Relaxed surfaces of NiFeGaO4 (P4122)

Miller indices refer to the conventional cell with roughly a = 5.9 Å, c = 8.3 Å. A slab's termination, or an adsorbate's site, needn't be the most stable one. Unless it was free, the lattice is the bulk crystal's, which may come from another functional.

A (112) slab (16 Fe, 16 Ga, 16 Ni and 64 O atoms), relaxed in r2SCAN:
112
Lattice="8.313 0 0 0 11.7463 0 0 0 25.9922" pbc="T T F"
O 5.133 11.241 7.048
O 5.342 7.889 7.111
O 0.663 8.038 7.18
Fe 7.103 8.107 7.31
O 1.341 11.011 7.251
Ni 3.341 11.026 7.261
Fe 1.142 9.433 8.367
O 2.964 3.722 8.541
Ga 4.2 8.013 8.508
Ga 6.162 11.065 8.479
Fe 0.966 0.465 8.635
O 2.981 0.709 8.62
O 7.42 3.616 8.582
O 3.036 6.592 8.614
O 7.378 6.626 8.616
Ni 1.087 6.712 8.628
O 3.126 9.528 8.582
O 7.292 9.564 8.594
O 7.404 0.735 8.659
Ni 1.039 3.674 8.774
Ga 3.813 2.229 9.027
Ga 6.553 5.105 9.038
Fe 7.246 2.136 9.922
Fe 3.08 5.2 9.899
O 1.018 2.136 9.988
O 1.063 5.18 10.019
O 0.999 8.134 9.999
O 1.078 10.914 10.039
O 5.265 2.217 10.085
O 5.109 5.139 10.107
O 5.232 8.048 10.139
Ni 7.295 8.12 10.088
Ni 3.107 10.962 10.074
O 5.155 11.01 10.112
O 3.144 3.719 11.428
Fe 5.241 9.579 11.427
Ni 5.201 0.724 11.534
O 7.263 0.81 11.517
O 7.258 3.589 11.468
O 3.186 6.536 11.486
O 7.215 6.618 11.512
Ga 2.085 8.066 11.496
Ga 8.302 10.996 11.537
O 3.142 0.679 11.556
Ga 2.063 2.209 11.57
Ni 5.188 3.667 11.565
Ga 0.007 5.128 11.58
Fe 5.21 6.611 11.589
O 7.214 9.505 11.575
O 3.191 9.575 11.59
O 5.233 8.086 12.916
O 5.115 10.972 12.933
O 5.241 2.193 12.952
Fe 7.225 2.183 12.994
Ni 3.123 5.118 12.966
O 5.177 5.169 12.956
O 1.021 8.032 13.036
Ni 7.279 8.083 13.026
O 1.085 11.007 13.04
Fe 3.068 11.018 12.998
O 0.958 2.229 13.059
O 1.076 5.114 13.076
O 7.298 0.775 14.436
O 7.348 3.626 14.401
O 3.058 3.696 14.417
Fe 1.053 6.589 14.403
Ga 4.164 8.073 14.413
Ni 1.031 9.533 14.427
Ga 6.219 10.991 14.422
O 3.106 0.644 14.475
Ni 1.045 0.73 14.458
Ga 4.145 2.205 14.455
Ga 6.242 5.135 14.496
O 3.058 6.582 14.479
O 7.343 6.664 14.506
O 3.101 9.612 14.523
Fe 1.085 3.622 14.566
O 7.301 9.481 14.564
O 0.999 2.19 15.88
Ni 7.264 2.239 15.918
Ni 3.138 5.081 15.904
O 1.075 5.153 15.853
O 0.953 8.062 15.885
O 1.108 10.984 15.907
O 5.234 2.287 15.953
O 5.156 5.067 15.993
O 5.22 8.021 15.973
O 5.175 11.065 16.004
Fe 7.236 8.001 16.093
Fe 3.09 11.065 16.07
Ga 2.396 8.095 16.955
Ga 7.969 10.971 16.965
Ni 5.196 9.527 17.218
O 3.248 0.719 17.333
O 7.137 0.746 17.372
Fe 5.122 0.99 17.358
O 3.136 3.637 17.398
O 7.283 3.672 17.41
Ni 5.243 6.489 17.364
O 3.221 6.574 17.376
O 7.193 6.609 17.378
O 3.263 9.585 17.41
Ga 2.005 2.136 17.513
Ga 0.044 5.188 17.484
O 7.121 9.478 17.451
Fe 5.298 3.768 17.626
O 5.498 2.19 18.741
Ni 7.498 2.175 18.731
Fe 2.947 5.094 18.682
O 4.82 5.163 18.813
O 0.977 1.96 18.944
O 1.185 5.312 18.881

A (110) slab (16 Fe, 16 Ga, 16 Ni and 64 O atoms), relaxed in r2SCAN:
112
Lattice="8.3029 0 0 0 8.313 0 0 0 30.758" pbc="T T F"
O 3.994 7.767 7.914
O 6.27 1.109 8.049
Ga 3.628 1.358 7.978
O 1.878 1.004 8.062
O 8.239 3.04 8.098
O 4.23 3.067 8.083
Ni 4.059 5.118 8.131
O 2.147 5.298 8.056
Fe 8.181 1.109 8.247
Ni 6.268 3.114 8.187
O 5.97 5.057 8.163
O 0.141 7.527 8.185
Fe 1.97 7.191 8.25
Ga 1.048 4.151 9.028
Ga 5.381 8.207 9.112
O 4.124 1.116 10.039
Fe 6.302 5.217 9.984
O 8.296 1.019 10.224
Ni 2.003 1.05 10.227
O 2.142 3.106 10.213
Fe 4.166 3.155 10.214
O 6.152 3.167 10.223
O 4.177 5.151 10.154
O 8.287 5.202 10.202
Ni 0.027 7.268 10.203
O 2.067 7.327 10.193
O 6.294 7.18 10.255
Ga 7.244 2.098 11.283
Ga 3.109 6.223 11.255
Ni 4.133 1.036 12.232
O 2.102 1.094 12.246
O 4.093 3.095 12.212
O 6.277 5.211 12.189
O 6.168 1.003 12.328
Fe 2.051 3.086 12.287
O 0.053 3.193 12.303
O 2.008 5.126 12.289
Fe 8.267 5.251 12.273
O 8.277 7.225 12.256
O 4.169 7.313 12.32
Ni 6.224 7.257 12.278
Ga 1.037 0.001 13.313
Ga 5.205 4.168 13.292
O 4.201 0.973 14.312
Fe 6.217 1.09 14.313
O 2.056 3.143 14.28
O 0.015 5.172 14.282
Ni 2.065 5.191 14.349
Fe 4.153 7.222 14.309
O 6.164 7.337 14.341
O 8.241 1.061 14.395
Ni 0.003 3.129 14.363
O 6.248 3.071 14.365
O 4.124 5.241 14.354
O 2.126 7.254 14.401
Ga 3.116 2.078 15.375
Ga 7.268 6.235 15.387
O 2.013 0.976 16.42
O 6.277 1.059 16.36
Ni 6.216 3.122 16.412
O 8.275 3.072 16.407
O 2.096 5.242 16.396
Ni 4.154 5.185 16.398
Fe 2.065 7.223 16.449
O 0.05 7.34 16.449
O 4.09 7.252 16.366
Fe 0.001 1.091 16.452
O 4.166 3.141 16.48
O 6.207 5.17 16.481
Ga 5.188 -0.001 17.448
Ga 1.053 4.145 17.469
O 0.017 1 18.441
O 2.016 7.31 18.433
Ni 2.072 1.056 18.483
O 4.125 1.088 18.505
Fe 4.115 3.062 18.488
O 6.159 3.187 18.472
O 4.204 5.12 18.458
Fe 6.203 5.227 18.474
O 8.244 5.218 18.549
O 6.254 7.219 18.515
Ni 8.284 7.277 18.529
O 2.125 3.102 18.572
Ga 7.26 2.09 19.506
Ga 3.092 6.215 19.478
O 2.143 1.133 20.506
O 2 5.146 20.538
Fe 0.014 5.158 20.548
O 6.293 5.208 20.548
O 4.144 7.294 20.537
Ni 6.154 7.263 20.534
Ni 4.178 1.045 20.558
O 6.218 0.986 20.568
O 4.136 3.111 20.559
O 0.025 3.162 20.607
O 8.275 7.197 20.722
Fe 2.151 3.096 20.778
Ga 1.23 0.107 21.649
Ga 5.199 4.162 21.733
Fe 6.121 1.123 22.511
Fe 4.03 7.204 22.515
O 4.292 0.786 22.577
Ni 8.21 3.194 22.63
O 1.819 3.256 22.599
Ni 2.116 5.199 22.574
O 6.298 3.015 22.705
O 0.078 5.246 22.678
O 4.087 5.273 22.663
O 2.118 7.204 22.711
O 6.03 7.31 22.699
O 8.146 0.548 22.845
Ga 7.779 6.956 22.782

A (001) slab (16 Fe, 16 Ga, 16 Ni and 64 O atoms), relaxed in r2SCAN:
112
Lattice="8.313 0 0 0 8.309 0 0 0 30.7457" pbc="T T F"
Ga 5.5 4.689 8.024
O 3.423 5.132 7.98
O 5.28 7.306 8.037
O 7.199 0.982 8.074
O 5.086 2.95 8.055
O 1.129 3.263 8.057
O 7.218 5.261 8.08
O 0.92 6.937 8.137
Fe 5.282 0.925 8.222
O 3.378 1.098 8.242
Ni 3.08 3.068 8.202
Fe 1.315 5.167 8.167
Ni 7.306 7.293 8.186
Ga 0.01 2.104 8.991
Ga 4.065 6.479 9.14
O 5.252 5.164 10.004
Fe 2.998 1.088 10.077
O 1.036 5.187 10.142
Ni 1.003 7.288 10.146
O 1.038 1.039 10.167
O 5.172 1.018 10.213
Ni 5.194 3.031 10.225
O 3.171 3.071 10.21
O 7.252 3.185 10.189
Fe 7.348 5.222 10.16
O 7.296 7.184 10.21
O 3.021 7.37 10.283
Ga 2.108 4.143 11.275
Ga 6.261 8.29 11.278
Ni 1.043 1.036 12.24
O 3.091 0.986 12.204
O 5.254 3.145 12.239
Fe 7.245 3.071 12.221
O 7.257 5.129 12.181
Ni 5.203 5.172 12.236
O 1.076 7.295 12.233
O 7.322 1.099 12.305
O 0.978 3.102 12.329
O 3.174 5.271 12.282
O 5.13 7.22 12.321
Fe 3.05 7.284 12.302
Ga 4.156 2.062 13.287
Ga 0.001 6.219 13.293
Ni 7.293 1.034 14.343
O 1.028 1.094 14.321
Fe 1.096 3.07 14.347
O 7.352 3.101 14.263
Ni 3.136 5.188 14.331
O 5.184 5.245 14.299
Fe 5.258 7.225 14.343
O 3.189 7.259 14.296
O 5.224 0.974 14.379
O 3.083 3.143 14.352
O 1.07 5.137 14.383
O 7.237 7.29 14.359
Ga 2.094 0.01 15.392
Ga 6.25 4.145 15.355
O 7.239 1.012 16.394
Fe 5.252 1.085 16.4
Ni 3.136 3.121 16.403
O 5.185 3.061 16.425
O 1.067 3.181 16.367
Fe 1.101 5.239 16.404
O 3.081 5.174 16.387
O 7.346 5.205 16.45
O 1.027 7.219 16.447
O 5.226 7.327 16.363
Ni 7.292 7.277 16.415
O 3.196 1.055 16.483
Ga -0.001 2.093 17.46
Ga 4.157 6.245 17.454
O 5.135 1.053 18.417
O 3.166 3.057 18.441
O 0.974 5.243 18.426
Fe 7.206 5.18 18.445
O 1.098 1.009 18.506
Fe 3.088 1.084 18.526
Ni 5.199 3.119 18.506
O 7.247 3.169 18.542
O 5.233 5.169 18.512
O 7.33 7.193 18.464
Ni 1.047 7.291 18.511
O 3.1 7.335 18.566
Ga 6.264 0.012 19.472
Ga 2.105 4.173 19.469
Ni 1.037 1.123 20.52
O 7.328 1.084 20.536
O 1.015 3.136 20.533
O 7.178 5.094 20.463
O 3.14 5.28 20.536
O 3.096 0.97 20.557
O 5.194 3.116 20.579
Ni 5.16 5.176 20.6
Fe 3.191 7.241 20.587
O 5.192 7.277 20.604
Fe 7.154 3.067 20.669
O 1.095 7.299 20.742
Ga 8.222 5.985 21.607
Ga 4.167 2.051 21.755
Ni 7.237 1.087 22.544
O 7.534 3.058 22.503
Fe 1.125 3.23 22.524
Ni 3.15 5.171 22.559
O 5.076 5.527 22.609
Fe 5.472 7.297 22.58
O 5.285 0.892 22.689
O 0.929 1.205 22.691
O 3.042 3.173 22.671
O 1.124 5.158 22.709
O 3.061 7.203 22.666
Ga 1.343 7.775 22.724
O 7.58 7.332 22.766

A (102) slab (24 Fe, 24 Ga, 24 Ni and 96 O atoms), relaxed in r2SCAN with the first 72 atoms held:
168
Lattice="11.7535 0 0 -0.0056 14.3903 0 0 0 24.3359" pbc="T T F"
O 4.37 10.798 10.393
O 10.247 10.798 10.393
O 1.507 3.507 10.461
O 7.383 3.507 10.461
Ga 1.476 5.382 10.478
Ga 7.353 5.382 10.478
Ni 4.418 7.188 10.475
Ni 10.294 7.188 10.475
Ga 1.475 8.99 10.471
Ga 7.352 8.99 10.471
O 1.495 10.861 10.484
O 7.371 10.861 10.484
Ni 1.456 14.381 10.477
Ni 7.333 14.381 10.477
O 4.382 3.571 10.551
O 10.259 3.571 10.551
Ni 0.001 2.379 11.326
Ni 5.877 2.379 11.326
O 2.878 13.128 11.294
O 8.755 13.128 11.294
O 0.044 13.156 11.31
O 5.921 13.156 11.31
Fe 2.952 2.334 11.359
Fe 8.829 2.334 11.359
O 2.997 5.99 11.39
O 5.821 5.978 11.351
O 8.874 5.99 11.39
O 11.697 5.978 11.351
O 1.495 1.224 12.122
O 7.372 1.224 12.122
O 4.397 1.24 12.163
O 10.273 1.24 12.163
Fe 4.474 4.777 12.177
Fe 10.351 4.777 12.177
O 4.384 8.326 12.188
O 10.261 8.326 12.188
O 1.483 8.36 12.216
O 7.36 8.36 12.216
Ga 4.401 10.187 12.166
Ga 10.278 10.187 12.166
Fe 1.402 11.991 12.164
Fe 7.279 11.991 12.164
Ga 4.399 13.774 12.174
Ga 10.276 13.774 12.174
O 2.998 3.577 12.959
O 5.833 3.583 12.99
O 8.875 3.577 12.959
O 11.71 3.583 12.99
Ni 0.002 7.19 13.01
Fe 2.928 7.236 12.979
Ni 5.879 7.19 13.01
Fe 8.805 7.236 12.979
O 0.056 10.811 13.019
O 2.879 10.844 13.044
O 5.933 10.811 13.019
O 8.756 10.844 13.044
O 4.373 5.998 13.784
O 10.25 5.998 13.784
Ga 1.479 0.582 13.869
Ga 7.355 0.582 13.869
Ni 4.42 2.388 13.866
Ni 10.297 2.388 13.866
Ga 1.478 4.19 13.861
Ga 7.355 4.19 13.861
O 1.497 6.061 13.875
O 7.374 6.061 13.875
Ni 1.459 9.581 13.868
Ni 7.336 9.581 13.868
O 1.504 13.097 13.851
O 7.38 13.097 13.851
O 4.379 13.162 13.942
O 10.256 13.162 13.942
O 1.537 8.131 7.079
O 7.414 8.131 7.079
O 4.453 8.26 7.275
O 10.33 8.26 7.275
Ni 1.421 4.652 7.448
Ni 7.298 4.652 7.448
Ga 1.481 9.897 7.449
Ga 7.357 9.897 7.449
O 0.02 3.48 7.877
O 2.835 3.471 7.85
O 5.897 3.48 7.877
O 8.712 3.471 7.85
O 0.005 10.746 7.907
O 5.881 10.746 7.907
Ni 0.024 7.202 8.003
Ni 5.901 7.202 8.003
Fe 3.027 7.313 7.999
Fe 8.904 7.313 7.999
O 2.978 10.713 7.974
O 8.855 10.713 7.974
Ga 4.36 4.113 8.739
Ga 10.237 4.113 8.739
O 1.489 6.006 8.7
O 4.361 5.962 8.658
O 7.366 6.006 8.7
O 10.238 5.962 8.658
Fe 4.489 9.698 8.674
Fe 10.366 9.698 8.674
Fe 1.433 2.471 8.805
Fe 7.31 2.471 8.805
O 4.388 13.091 8.778
O 10.265 13.091 8.778
O 1.448 13.163 8.968
O 7.324 13.163 8.968
Ga 4.427 0.398 9.171
Ga 10.304 0.397 9.171
Fe 2.866 12.058 9.423
Fe 8.742 12.058 9.423
O 0.092 1.256 9.579
O 2.882 1.284 9.591
O 5.969 1.256 9.579
O 8.758 1.284 9.591
O 2.998 8.36 9.613
O 5.836 8.36 9.607
O 8.875 8.36 9.613
O 11.713 8.36 9.607
Ni -0.002 11.974 9.561
Ni 5.875 11.974 9.561
O 2.992 1.154 14.74
O 5.845 1.165 14.738
O 8.868 1.154 14.74
O 11.722 1.165 14.738
O 2.863 8.351 14.684
O 8.739 8.351 14.684
Fe 2.891 11.863 14.737
Fe 8.768 11.863 14.737
Ni 0.005 11.969 14.691
Ni 5.882 11.969 14.691
O 0.154 8.314 14.758
O 6.031 8.314 14.758
Ga 4.449 8.98 15.214
Ga 10.326 8.98 15.214
O 1.47 10.909 15.397
O 7.347 10.909 15.397
Fe 4.476 0.068 15.614
Fe 10.353 0.068 15.614
O 1.532 3.489 15.552
O 7.408 3.489 15.552
O 4.391 3.58 15.602
O 10.268 3.58 15.602
Ga 4.389 5.472 15.647
Ga 10.266 5.472 15.647
Fe 1.447 6.849 15.705
Fe 7.324 6.849 15.705
O 4.416 10.759 15.68
O 10.292 10.759 15.68
Ni 0.047 2.444 16.312
Fe 2.919 2.439 16.311
Ni 5.924 2.444 16.312
Fe 8.796 2.439 16.311
O 0.01 6.073 16.452
O 5.886 6.073 16.452
O 2.953 6.204 16.459
O 8.829 6.204 16.459
O 3.063 13.135 16.533
O 8.94 13.135 16.533
O 5.862 13.181 16.536
O 11.738 13.181 16.536
Ga 1.535 14.042 16.927
Ga 7.412 14.042 16.927
O 4.351 1.367 16.974
O 10.228 1.367 16.974
Ni 4.502 11.989 17.107
Ni 10.378 11.989 17.107
O 1.506 1.385 17.257
O 7.383 1.385 17.257

A (312) slab (24 Fe, 24 Ga, 24 Ni and 96 O atoms), relaxed in r2SCAN with the first 72 atoms held:
168
Lattice="11.7492 0 0 0.0143 14.3903 0 0 0 24.3631" pbc="T T F"
O 9.544 2.392 10.428
O 3.671 2.463 10.427
Ga 0.726 0.596 10.483
Ga 6.601 0.606 10.498
O 0.741 2.451 10.482
O 6.581 2.478 10.509
Fe 0.692 5.989 10.544
Ni 6.609 5.997 10.481
O 0.731 9.538 10.462
O 6.604 9.514 10.529
O 9.534 9.57 10.537
Ga 0.743 11.399 10.487
Ga 6.606 11.389 10.494
Fe 3.715 13.245 10.5
Ni 9.548 13.183 10.487
O 3.694 9.586 10.57
O 5.189 4.746 11.303
O 2.145 4.782 11.277
O 8.026 4.775 11.327
O 11.057 4.795 11.313
Fe 5.102 8.342 11.33
Ni 2.196 8.398 11.347
Fe 8.114 8.406 11.285
Ni 11.02 8.403 11.344
O 2.294 12.008 11.348
O 5.055 11.998 11.355
O 8.11 12.029 11.383
O 10.988 12.023 11.387
O 0.735 7.189 12.124
O 6.612 7.26 12.123
Ga 3.67 1.805 12.183
Ga 9.532 1.796 12.19
Ni 0.725 3.59 12.183
Fe 6.642 3.652 12.196
Ga 3.667 5.393 12.179
Ga 9.542 5.403 12.194
O 3.682 7.248 12.178
O 9.522 7.275 12.205
Fe 3.633 10.786 12.24
Ni 9.55 10.794 12.177
O 3.672 14.335 12.158
O 9.545 14.311 12.225
O 0.726 14.367 12.233
O 6.635 14.383 12.266
O 5.22 2.414 13.044
O 8.13 9.543 12.999
O 2.249 9.592 13.009
O 5.086 9.579 12.973
O 10.967 9.572 13.023
Fe 8.043 13.139 13.026
Ni 2.211 13.2 13.04
Ni 5.137 13.195 13.043
Fe 11.055 13.203 12.981
O 2.165 2.43 13.083
O 7.981 2.404 13.051
O 11.037 2.436 13.079
O 3.676 11.986 13.82
O 9.553 12.057 13.819
Ni 0.727 1.201 13.873
Fe 6.56 1.193 13.936
O 0.722 4.717 13.921
O 6.599 4.742 13.854
O 3.653 4.773 13.929
Ga 0.724 6.593 13.886
Ga 6.61 6.602 13.879
Ni 3.666 8.387 13.879
Fe 9.583 8.449 13.892
Ga 0.733 10.2 13.89
Ga 6.608 10.19 13.875
O 6.622 12.045 13.874
O 0.713 12.072 13.901
O 9.562 4.79 13.962
O 6.606 14.128 7.082
O 0.721 14.158 7.122
O 3.606 14.142 7.275
O 9.586 14.195 7.316
Ga 0.72 1.55 7.467
Ga 6.574 1.48 7.498
Fe 6.611 10.658 7.48
O 2.253 9.38 7.877
O 10.997 9.381 7.866
O 5.199 9.579 7.885
O 8.011 9.569 7.876
O 5.094 2.339 7.99
O 8.056 2.322 8.021
O 10.963 2.337 7.963
O 2.212 2.357 7.977
Fe 2.186 13.203 7.988
Ni 5.116 13.218 7.958
Ni 8.08 13.226 8.023
Fe 11.011 13.177 8.079
Fe 9.524 1.259 8.609
Ni 3.65 1.197 8.732
Fe 0.742 8.721 8.663
Ga 9.62 10.112 8.731
O 6.635 12.023 8.727
O 9.552 11.977 8.734
O 3.69 4.749 8.824
Ni 6.606 8.453 8.788
Ga 3.609 10.132 8.751
O 3.656 12.006 8.778
O 0.75 12.086 8.766
O 9.466 4.643 8.873
O 6.729 4.622 9.058
O 0.753 4.777 9.052
Ga 9.556 6.369 9.2
Ga 3.593 6.478 9.18
Fe 5.148 3.608 9.428
Fe 2.152 3.575 9.482
Ni 8.088 3.547 9.65
Ni 11.016 3.573 9.58
O 5.19 7.258 9.621
O 8.004 7.258 9.643
O 2.261 14.332 9.638
O 5.112 14.332 9.646
O 10.961 14.376 9.635
O 2.051 7.249 9.656
O 11.088 7.214 9.658
O 8.132 14.354 9.651
Fe 11.009 3.516 14.699
Fe 2.183 3.559 14.666
Ni 5.149 3.583 14.705
Ni 8.05 3.591 14.729
O 2.038 14.345 14.739
O 7.993 14.325 14.737
O 11.135 14.335 14.721
O 2.234 7.192 14.773
O 5.093 7.184 14.757
O 8.122 7.211 14.757
O 10.946 7.193 14.751
O 5.208 14.32 14.765
Ga 9.564 0.636 15.215
Ga 3.595 0.573 15.256
O 6.606 2.439 15.349
O 0.745 2.58 15.379
Ni 3.634 6.012 15.581
O 0.779 9.535 15.609
O 6.557 9.53 15.64
O 9.526 9.576 15.566
Ga 9.576 11.472 15.639
Ni 6.607 13.086 15.6
O 3.636 2.331 15.729
O 9.552 2.381 15.69
Fe 9.518 6.077 15.703
O 3.681 9.602 15.672
Ga 3.684 11.487 15.653
Fe 0.762 12.86 15.727
Fe 2.122 8.404 16.328
Fe 5.086 8.296 16.358
Ni 8.067 8.404 16.387
Ni 11.035 8.455 16.357
O 8.12 4.787 16.543
O 10.92 4.772 16.531
O 8.042 12.045 16.511
O 5.219 12.051 16.543
O 10.997 12.18 16.48
O 2.297 12.26 16.5
O 2.203 4.778 16.591
O 5.103 4.801 16.563
Ni 6.635 10.935 16.906
Fe 3.681 3.679 17.04
Ga 0.682 5.672 16.964
Ga 6.618 5.675 16.965
O 3.62 7.43 17.065
O 9.564 7.358 17.057
Ni 9.508 3.612 17.152
O 0.72 7.404 17.307
O 6.573 7.412 17.317

A (312) slab (24 Fe, 24 Ga, 24 Ni and 96 O atoms, net moment 1.4 μB), relaxed in r2SCAN with the first 72 atoms held:
168
Lattice="11.7492 0 0 0.0143 14.3903 0 0 0 24.3631" pbc="T T F"
O 9.544 2.392 10.428
O 3.671 2.463 10.427
Ga 0.726 0.596 10.483
Ga 6.601 0.606 10.498
O 0.741 2.451 10.482
O 6.581 2.478 10.509
Fe 0.692 5.989 10.544
Ni 6.609 5.997 10.481
O 0.731 9.538 10.462
O 6.604 9.514 10.529
O 9.534 9.57 10.537
Ga 0.743 11.399 10.487
Ga 6.606 11.389 10.494
Fe 3.715 13.245 10.5
Ni 9.548 13.183 10.487
O 3.694 9.586 10.57
O 5.189 4.746 11.303
O 2.145 4.782 11.277
O 8.026 4.775 11.327
O 11.057 4.795 11.313
Fe 5.102 8.342 11.33
Ni 2.196 8.398 11.347
Fe 8.114 8.406 11.285
Ni 11.02 8.403 11.344
O 2.294 12.008 11.348
O 5.055 11.998 11.355
O 8.11 12.029 11.383
O 10.988 12.023 11.387
O 0.735 7.189 12.124
O 6.612 7.26 12.123
Ga 3.67 1.805 12.183
Ga 9.532 1.796 12.19
Ni 0.725 3.59 12.183
Fe 6.642 3.652 12.196
Ga 3.667 5.393 12.179
Ga 9.542 5.403 12.194
O 3.682 7.248 12.178
O 9.522 7.275 12.205
Fe 3.633 10.786 12.24
Ni 9.55 10.794 12.177
O 3.672 14.335 12.158
O 9.545 14.311 12.225
O 0.726 14.367 12.233
O 6.635 14.383 12.266
O 5.22 2.414 13.044
O 8.13 9.543 12.999
O 2.249 9.592 13.009
O 5.086 9.579 12.973
O 10.967 9.572 13.023
Fe 8.043 13.139 13.026
Ni 2.211 13.2 13.04
Ni 5.137 13.195 13.043
Fe 11.055 13.203 12.981
O 2.165 2.43 13.083
O 7.981 2.404 13.051
O 11.037 2.436 13.079
O 3.676 11.986 13.82
O 9.553 12.057 13.819
Ni 0.727 1.201 13.873
Fe 6.56 1.193 13.936
O 0.722 4.717 13.921
O 6.599 4.742 13.854
O 3.653 4.773 13.929
Ga 0.724 6.593 13.886
Ga 6.61 6.602 13.879
Ni 3.666 8.387 13.879
Fe 9.583 8.449 13.892
Ga 0.733 10.2 13.89
Ga 6.608 10.19 13.875
O 6.622 12.045 13.874
O 0.713 12.072 13.901
O 9.562 4.79 13.962
O 6.578 14.144 7.075
O 0.798 14.097 7.173
O 3.486 14.07 7.315
O 9.615 14.197 7.296
Ga 0.759 1.511 7.505
Ga 6.581 1.492 7.5
Fe 6.631 10.644 7.499
O 2.243 9.372 7.87
O 11.02 9.417 7.867
O 8.031 9.529 7.867
O 5.194 9.573 7.892
O 5.09 2.33 7.994
O 8.069 2.325 8.013
O 10.992 2.301 7.96
O 2.238 2.351 7.978
Fe 2.189 13.13 8.027
Ni 5.114 13.228 7.969
Ni 8.079 13.232 8.011
Fe 10.994 13.167 8.077
Fe 9.529 1.257 8.609
Fe 0.737 8.708 8.662
Ga 3.61 10.099 8.738
Ga 9.61 10.092 8.724
O 3.594 12.008 8.743
O 6.602 12.04 8.734
O 9.572 11.966 8.735
Ni 3.65 1.2 8.772
O 3.692 4.75 8.821
Ni 6.61 8.448 8.787
O 0.806 12.099 8.756
O 9.471 4.635 8.872
O 0.751 4.775 9.038
O 6.731 4.619 9.055
Ga 9.557 6.363 9.202
Ga 3.595 6.48 9.18
Fe 5.149 3.612 9.428
Fe 2.15 3.589 9.478
Ni 11.02 3.568 9.578
O 8.006 7.25 9.649
O 11.086 7.219 9.649
O 5.19 7.256 9.624
O 5.104 14.341 9.642
O 8.134 14.36 9.643
O 10.967 14.36 9.631
Ni 8.091 3.546 9.652
O 2.053 7.249 9.658
O 2.264 14.336 9.659
Fe 11.008 3.516 14.702
Fe 2.181 3.559 14.667
Ni 5.149 3.583 14.705
Ni 8.051 3.592 14.73
O 2.038 14.345 14.739
O 7.993 14.325 14.735
O 11.134 14.334 14.718
O 2.234 7.192 14.773
O 5.093 7.184 14.757
O 8.122 7.212 14.756
O 10.946 7.194 14.752
O 5.208 14.32 14.764
Ga 9.564 0.636 15.215
Ga 3.595 0.574 15.256
O 6.605 2.438 15.348
O 0.745 2.579 15.379
Ni 3.634 6.013 15.581
O 0.78 9.536 15.609
O 6.557 9.53 15.64
O 9.526 9.577 15.567
Ga 9.577 11.472 15.64
Ni 6.608 13.087 15.599
O 3.636 2.332 15.729
O 9.552 2.38 15.689
Fe 9.519 6.077 15.704
O 3.681 9.603 15.672
Ga 3.685 11.487 15.654
Fe 0.762 12.861 15.727
Fe 2.122 8.404 16.328
Fe 5.087 8.297 16.359
Ni 8.067 8.404 16.387
Ni 11.036 8.456 16.357
O 8.119 4.789 16.541
O 10.922 4.774 16.529
O 8.042 12.047 16.51
O 5.22 12.052 16.543
O 10.997 12.182 16.48
O 2.298 12.263 16.5
O 2.204 4.779 16.591
O 5.103 4.802 16.563
Ni 6.636 10.936 16.906
Fe 3.681 3.68 17.04
Ga 0.682 5.674 16.963
Ga 6.619 5.677 16.965
O 3.62 7.431 17.064
O 9.564 7.359 17.058
Ni 9.51 3.614 17.152
O 0.721 7.406 17.308
O 6.573 7.413 17.318
